Relaxed structures from a DFT study of Si on Sb's site at the coherent twin boundary on (111) in GaSb (F-43m)

They can include metastable forms and reference structures, such as a clean host or a free molecule. Learned potentials proposed many of the starting structures, and made any amorphous part.

A guest at one site (Ga120Sb119Si, charge -1), relaxed in r2SCAN:
240
Lattice="13.009 -7.5107 0 0 15.0215 0 0 0 35.4334" pbc="T T T"
Ga 10.837 -3.772 -0.001
Ga 4.325 0.013 0
Ga 2.174 3.739 0
Ga 10.858 3.76 0
Ga 8.685 7.524 0
Ga 2.152 11.271 0
Ga 0.001 0 0.215
Sb 6.503 -3.755 2.642
Si 0 0 2.64
Sb 8.673 0 2.644
Sb 6.507 3.757 2.642
Sb 0 7.509 2.642
Sb 4.337 7.511 2.644
Sb 10.878 -3.792 2.65
Sb 4.287 -0.013 2.651
Sb 2.132 3.719 2.65
Sb 10.854 3.805 2.65
Sb 8.723 7.497 2.65
Sb 2.156 11.316 2.65
Ga 1.984 -1.145 3.442
Ga 0.001 2.29 3.443
Ga 11.027 6.366 3.442
Ga 8.682 -5.011 3.5
Ga 10.845 -1.278 3.509
Ga 6.481 -1.241 3.509
Ga 4.33 2.5 3.5
Ga 8.694 2.52 3.509
Ga 2.166 6.233 3.509
Ga 6.53 6.27 3.509
Ga 0.001 10.024 3.5
Ga 4.316 10.031 3.509
Sb 2.155 -1.244 6.12
Sb 0 2.488 6.12
Sb 10.855 6.267 6.12
Sb 8.681 -5.012 6.162
Sb 6.501 -1.251 6.166
Sb 10.842 -1.255 6.166
Sb 4.328 2.499 6.162
Sb 8.675 2.506 6.166
Sb 2.167 6.256 6.166
Sb 6.508 6.259 6.166
Sb 0 10.024 6.162
Sb 4.334 10.017 6.166
Ga 10.857 -6.268 7.046
Ga 4.316 -2.491 7.032
Ga 8.672 -2.508 7.047
Ga 2.154 1.243 7.046
Ga 6.502 1.256 7.047
Ga 10.847 1.253 7.047
Ga 0.001 4.983 7.031
Ga 4.339 5.003 7.047
Ga 8.695 5.02 7.032
Ga 2.164 8.764 7.047
Ga 6.509 8.767 7.047
Ga 0.001 12.536 7.047
Sb 10.842 -6.259 9.724
Sb 4.33 -2.5 9.715
Sb 8.671 -2.504 9.726
Sb 2.167 1.251 9.724
Sb 6.505 1.254 9.725
Sb 10.842 1.25 9.725
Sb 0 5 9.715
Sb 4.338 5.007 9.726
Sb 8.679 5.011 9.715
Sb 2.167 8.761 9.725
Sb 6.504 8.764 9.725
Sb 0 12.519 9.725
Ga 8.673 -5.009 10.614
Ga 2.165 -1.251 10.615
Ga 6.499 -1.253 10.609
Ga 10.843 -1.256 10.609
Ga -0.001 2.5 10.615
Ga 4.334 2.502 10.614
Ga 8.674 2.507 10.609
Ga 2.165 6.255 10.609
Ga 6.508 6.258 10.609
Ga 10.842 6.26 10.615
Ga -0.001 10.015 10.614
Ga 4.334 10.018 10.609
Sb 8.673 -5.007 13.27
Sb 2.168 -1.252 13.271
Sb 6.503 -1.252 13.266
Sb 10.842 -1.253 13.266
Sb 0 2.504 13.271
Sb 4.337 2.504 13.27
Sb 8.673 2.505 13.267
Sb 2.167 6.258 13.266
Sb 6.506 6.259 13.266
Sb 10.841 6.259 13.271
Sb 0 10.014 13.27
Sb 4.336 10.016 13.267
Ga 6.504 -3.755 14.154
Ga 10.841 -3.756 14.156
Ga 0 0 14.157
Ga 4.336 0 14.156
Ga 8.672 0 14.15
Ga 2.168 3.755 14.156
Ga 6.505 3.755 14.154
Ga 10.841 3.755 14.156
Ga 0 7.51 14.154
Ga 4.336 7.511 14.15
Ga 8.673 7.51 14.156
Ga 2.168 11.266 14.156
Sb 6.505 -3.755 16.813
Sb 10.841 -3.755 16.814
Sb 0 0 16.815
Sb 4.337 0 16.814
Sb 8.673 0 16.81
Sb 2.169 3.756 16.814
Sb 6.505 3.756 16.813
Sb 10.841 3.755 16.814
Sb 0 7.511 16.813
Sb 4.337 7.511 16.81
Sb 8.673 7.511 16.814
Sb 2.169 11.266 16.814
Ga 10.84 -6.259 17.701
Ga 4.336 -2.504 17.701
Ga 8.672 -2.503 17.7
Ga 2.168 1.252 17.701
Ga 6.505 1.252 17.701
Ga 10.84 1.251 17.701
Ga 0 5.007 17.701
Ga 4.336 5.008 17.7
Ga 8.673 5.007 17.701
Ga 2.168 8.762 17.701
Ga 6.504 8.762 17.701
Ga 0 12.518 17.701
Sb 10.841 -6.259 20.358
Sb 4.337 -2.503 20.358
Sb 8.673 -2.503 20.358
Sb 2.169 1.252 20.358
Sb 6.505 1.252 20.358
Sb 10.841 1.252 20.358
Sb 0 5.008 20.358
Sb 4.337 5.008 20.358
Sb 8.673 5.007 20.358
Sb 2.169 8.763 20.358
Sb 6.504 8.763 20.358
Sb 0 12.518 20.358
Ga 8.672 -5.007 21.246
Ga 2.168 -1.252 21.246
Ga 6.504 -1.252 21.247
Ga 10.841 -1.252 21.247
Ga 0 2.504 21.246
Ga 4.336 2.504 21.246
Ga 8.672 2.504 21.247
Ga 2.168 6.259 21.247
Ga 6.504 6.259 21.247
Ga 10.841 6.259 21.246
Ga 0 10.014 21.246
Ga 4.336 10.014 21.247
Sb 8.673 -5.007 23.9
Sb 2.169 -1.251 23.9
Sb 6.505 -1.252 23.901
Sb 10.842 -1.251 23.901
Sb 0.001 2.504 23.9
Sb 4.337 2.504 23.9
Sb 8.673 2.504 23.901
Sb 2.168 6.259 23.901
Sb 6.505 6.259 23.901
Sb 10.841 6.259 23.9
Sb 0.001 10.015 23.9
Sb 4.337 10.015 23.901
Ga 6.506 -3.756 24.796
Ga 10.841 -3.756 24.794
Ga 0 0 24.794
Ga 4.336 0 24.794
Ga 8.673 0 24.794
Ga 2.168 3.755 24.794
Ga 6.503 3.755 24.796
Ga 10.841 3.756 24.795
Ga 0 7.512 24.796
Ga 4.336 7.511 24.794
Ga 8.673 7.511 24.794
Ga 2.168 11.266 24.794
Sb 6.508 -3.757 27.468
Sb 10.843 -3.756 27.466
Sb 0.001 0.001 27.464
Sb 4.336 0 27.466
Sb 8.674 0.001 27.465
Sb 2.168 3.755 27.466
Sb 6.503 3.754 27.468
Sb 10.842 3.757 27.466
Sb 0.001 7.515 27.468
Sb 4.337 7.511 27.465
Sb 8.675 7.511 27.466
Sb 2.169 11.268 27.466
Ga 8.678 -5.008 28.365
Ga 2.169 -1.25 28.361
Ga 6.506 -1.251 28.358
Ga 10.843 -1.251 28.358
Ga 0.002 2.503 28.361
Ga 4.334 2.502 28.365
Ga 8.674 2.505 28.358
Ga 2.169 6.26 28.358
Ga 6.506 6.26 28.358
Ga 10.843 6.26 28.361
Ga 0.002 10.019 28.365
Ga 4.338 10.015 28.358
Sb 8.682 -5.012 31.017
Sb 2.166 -1.25 31.011
Sb 6.504 -1.252 31.007
Sb 10.842 -1.252 31.007
Sb 0 2.5 31.011
Sb 4.328 2.499 31.017
Sb 8.673 2.505 31.007
Sb 2.167 6.259 31.007
Sb 6.506 6.258 31.007
Sb 10.844 6.261 31.011
Sb 0 10.025 31.017
Sb 4.337 10.015 31.007
Ga 10.851 -6.264 31.921
Ga 4.335 -2.502 31.897
Ga 8.674 -2.504 31.894
Ga 2.16 1.247 31.921
Ga 6.504 1.253 31.894
Ga 10.842 1.253 31.894
Ga 0.001 5.005 31.897
Ga 4.337 5.007 31.894
Ga 8.676 5.009 31.897
Ga 2.168 8.763 31.894
Ga 6.506 8.763 31.894
Ga 0.001 12.529 31.921
Sb 4.327 -2.498 34.548
Sb 8.675 -2.506 34.545
Sb 6.502 1.251 34.545
Sb 10.843 1.255 34.545
Sb 0 4.996 34.548
Sb 4.335 5.005 34.545
Sb 8.683 5.013 34.548
Sb 2.167 8.766 34.546
Sb 6.508 8.762 34.545
Sb 10.879 -6.281 34.573
Sb 2.131 1.23 34.573
Sb 0 12.562 34.573
Ga 6.498 -3.751 35.422
Ga 8.674 0.001 35.424
Ga 6.513 3.76 35.421
Ga 0.001 7.503 35.422
Ga 4.337 7.511 35.424

A guest at one site (Ga120Sb119Si, charge -1), relaxed in r2SCAN:
240
Lattice="13.009 -7.5107 0 0 15.0215 0 0 0 35.4334" pbc="T T T"
Sb 6.505 -3.755 2.647
Sb 10.841 -3.755 2.646
Sb 0.001 0 2.646
Sb 4.337 0 2.646
Sb 8.673 0 2.649
Sb 2.168 3.756 2.646
Sb 6.505 3.755 2.647
Sb 10.841 3.756 2.646
Sb 0 7.511 2.647
Sb 4.337 7.511 2.649
Sb 8.673 7.511 2.646
Sb 2.169 11.266 2.646
Ga 8.674 -5.007 3.535
Ga 2.169 -1.251 3.535
Ga 6.505 -1.252 3.537
Ga 10.843 -1.252 3.537
Ga 0.001 2.504 3.535
Ga 4.337 2.504 3.535
Ga 8.674 2.505 3.537
Ga 2.168 6.259 3.537
Ga 6.506 6.259 3.537
Ga 10.842 6.259 3.535
Ga 0.001 10.015 3.535
Ga 4.337 10.016 3.537
Sb 8.674 -5.008 6.188
Sb 2.168 -1.251 6.188
Sb 6.503 -1.252 6.19
Sb 10.843 -1.253 6.19
Sb 0 2.503 6.188
Sb 4.336 2.503 6.188
Sb 8.673 2.506 6.19
Sb 2.167 6.258 6.19
Sb 6.507 6.258 6.19
Sb 10.842 6.26 6.188
Sb 0 10.016 6.188
Sb 4.337 10.016 6.19
Ga 10.843 -6.259 7.084
Ga 4.334 -2.501 7.088
Ga 8.673 -2.503 7.081
Ga 2.168 1.252 7.084
Ga 6.505 1.253 7.081
Ga 10.842 1.252 7.081
Ga 0.001 5.004 7.088
Ga 4.338 5.007 7.081
Ga 8.677 5.01 7.089
Ga 2.169 8.763 7.081
Ga 6.506 8.763 7.081
Ga 0.001 12.519 7.084
Sb 10.843 -6.261 9.754
Sb 4.327 -2.499 9.76
Sb 8.672 -2.505 9.75
Sb 2.165 1.25 9.753
Sb 6.503 1.253 9.75
Sb 10.842 1.252 9.75
Sb 0 4.997 9.76
Sb 4.336 5.006 9.75
Sb 8.681 5.012 9.76
Sb 2.166 8.763 9.75
Sb 6.505 8.763 9.75
Sb 0 12.521 9.753
Ga 8.674 -5.009 10.645
Ga 6.503 -1.253 10.641
Ga 10.841 -1.253 10.642
Ga 4.333 2.501 10.645
Ga 8.672 2.504 10.642
Ga 2.167 6.258 10.641
Ga 6.505 6.258 10.642
Ga -0.001 10.017 10.645
Ga 4.335 10.015 10.642
Ga 2.158 -1.247 10.668
Ga -0.001 2.493 10.667
Ga 10.849 6.264 10.667
Sb 8.683 -5.013 13.293
Sb 6.501 -1.251 13.29
Sb 10.842 -1.255 13.29
Sb 2.131 -1.23 13.317
Sb 0.001 2.46 13.317
Sb 4.327 2.498 13.293
Sb 8.675 2.506 13.29
Sb 2.167 6.256 13.29
Sb 6.508 6.26 13.29
Sb 10.878 6.281 13.317
Sb 0 10.026 13.293
Sb 4.335 10.017 13.29
Ga 6.512 -3.76 14.165
Ga 10.858 -3.76 14.177
Ga 4.324 -0.013 14.177
Ga 8.672 0 14.168
Ga 2.151 3.751 14.177
Ga 6.497 3.751 14.165
Ga 10.836 3.772 14.177
Ga 0 7.519 14.165
Ga 4.336 7.511 14.168
Ga 8.684 7.498 14.177
Ga 2.173 11.283 14.177
Ga -0.001 0 14.392
Sb 6.506 -3.756 16.819
Sb 10.854 -3.805 16.828
Si 0 0 16.817
Sb 4.287 0.013 16.828
Sb 8.673 0 16.821
Sb 2.155 3.706 16.828
Sb 6.503 3.754 16.819
Sb 10.877 3.792 16.828
Sb 0 7.512 16.819
Sb 4.336 7.511 16.821
Sb 8.723 7.524 16.828
Sb 2.131 11.303 16.828
Ga 11.026 -6.366 17.619
Ga 1.983 1.145 17.619
Ga -0.001 12.731 17.619
Ga 4.327 -2.499 17.678
Ga 8.693 -2.52 17.687
Ga 6.48 1.241 17.687
Ga 10.844 1.278 17.687
Ga -0.001 4.997 17.678
Ga 4.315 4.991 17.687
Ga 8.68 5.011 17.678
Ga 2.164 8.788 17.687
Ga 6.528 8.752 17.686
Sb 10.855 -6.267 20.298
Sb 4.328 -2.499 20.342
Sb 8.675 -2.506 20.346
Sb 2.154 1.244 20.298
Sb 6.501 1.251 20.346
Sb 10.842 1.255 20.346
Sb 0 4.998 20.342
Sb 4.334 5.004 20.346
Sb 8.681 5.012 20.342
Sb 2.167 8.766 20.346
Sb 6.508 8.762 20.345
Sb 0 12.534 20.298
Ga 8.694 -5.02 21.206
Ga 6.501 -1.256 21.222
Ga 10.845 -1.253 21.222
Ga 2.152 -1.243 21.22
Ga -0.001 2.485 21.22
Ga 4.314 2.491 21.206
Ga 8.67 2.508 21.222
Ga 2.163 6.258 21.222
Ga 6.507 6.255 21.222
Ga 10.856 6.267 21.22
Ga -0.001 10.039 21.206
Ga 4.337 10.018 21.222
Sb 8.679 -5.011 23.87
Sb 2.167 -1.251 23.879
Sb 6.504 -1.252 23.881
Sb 10.841 -1.252 23.881
Sb 0 2.502 23.879
Sb 4.33 2.5 23.87
Sb 8.672 2.504 23.881
Sb 2.167 6.259 23.881
Sb 6.505 6.258 23.881
Sb 10.842 6.26 23.879
Sb 0 10.021 23.87
Sb 4.337 10.015 23.881
Ga 6.509 -3.759 24.764
Ga 10.842 -3.758 24.768
Ga -0.001 0 24.772
Ga 4.333 -0.001 24.769
Ga 8.672 0 24.769
Ga 2.166 3.753 24.768
Ga 6.498 3.752 24.764
Ga 10.841 3.757 24.768
Ga -0.001 7.517 24.764
Ga 4.336 7.51 24.769
Ga 8.674 7.51 24.769
Ga 2.167 11.268 24.768
Sb 6.507 -3.756 27.443
Sb 10.841 -3.755 27.446
Sb 0 0 27.449
Sb 4.337 0 27.446
Sb 8.673 0 27.446
Sb 2.169 3.756 27.446
Sb 6.503 3.755 27.443
Sb 10.841 3.756 27.446
Sb 0 7.513 27.443
Sb 4.337 7.511 27.446
Sb 8.673 7.511 27.446
Sb 2.169 11.266 27.446
Ga 8.674 -5.007 28.337
Ga 2.17 -1.251 28.337
Ga 6.506 -1.252 28.335
Ga 10.843 -1.251 28.335
Ga 0.001 2.505 28.337
Ga 4.337 2.504 28.337
Ga 8.673 2.505 28.335
Ga 2.168 6.26 28.335
Ga 6.505 6.259 28.335
Ga 10.842 6.259 28.337
Ga 0.001 10.015 28.337
Ga 4.338 10.015 28.335
Sb 8.673 -5.007 30.992
Sb 2.168 -1.252 30.992
Sb 6.505 -1.252 30.991
Sb 10.841 -1.251 30.991
Sb 0 2.504 30.992
Sb 4.336 2.503 30.992
Sb 8.672 2.504 30.991
Sb 2.168 6.259 30.991
Sb 6.504 6.258 30.991
Sb 10.84 6.259 30.992
Sb 0 10.014 30.992
Sb 4.337 10.014 30.991
Ga 10.841 -6.259 31.879
Ga 4.337 -2.504 31.878
Ga 8.673 -2.503 31.878
Ga 2.169 1.252 31.879
Ga 6.505 1.252 31.878
Ga 10.841 1.252 31.878
Ga 0 5.008 31.878
Ga 4.336 5.008 31.878
Ga 8.673 5.007 31.878
Ga 2.169 8.763 31.878
Ga 6.505 8.762 31.878
Ga 0 12.518 31.879
Sb 10.841 -6.259 34.536
Sb 4.337 -2.504 34.535
Sb 8.673 -2.503 34.536
Sb 2.168 1.252 34.536
Sb 6.505 1.252 34.536
Sb 10.841 1.252 34.536
Sb 0 5.007 34.535
Sb 4.336 5.008 34.536
Sb 8.673 5.007 34.535
Sb 2.169 8.762 34.536
Sb 6.504 8.762 34.536
Sb 0 12.518 34.536
Ga 6.505 -3.755 35.424
Ga 10.842 -3.755 35.424
Ga 0.001 0 35.424
Ga 4.337 0 35.424
Ga 8.673 0 35.426
Ga 2.169 3.756 35.424
Ga 6.505 3.756 35.424
Ga 10.841 3.756 35.424
Ga 0.001 7.511 35.424
Ga 4.337 7.511 35.426
Ga 8.673 7.511 35.424
Ga 2.169 11.266 35.424
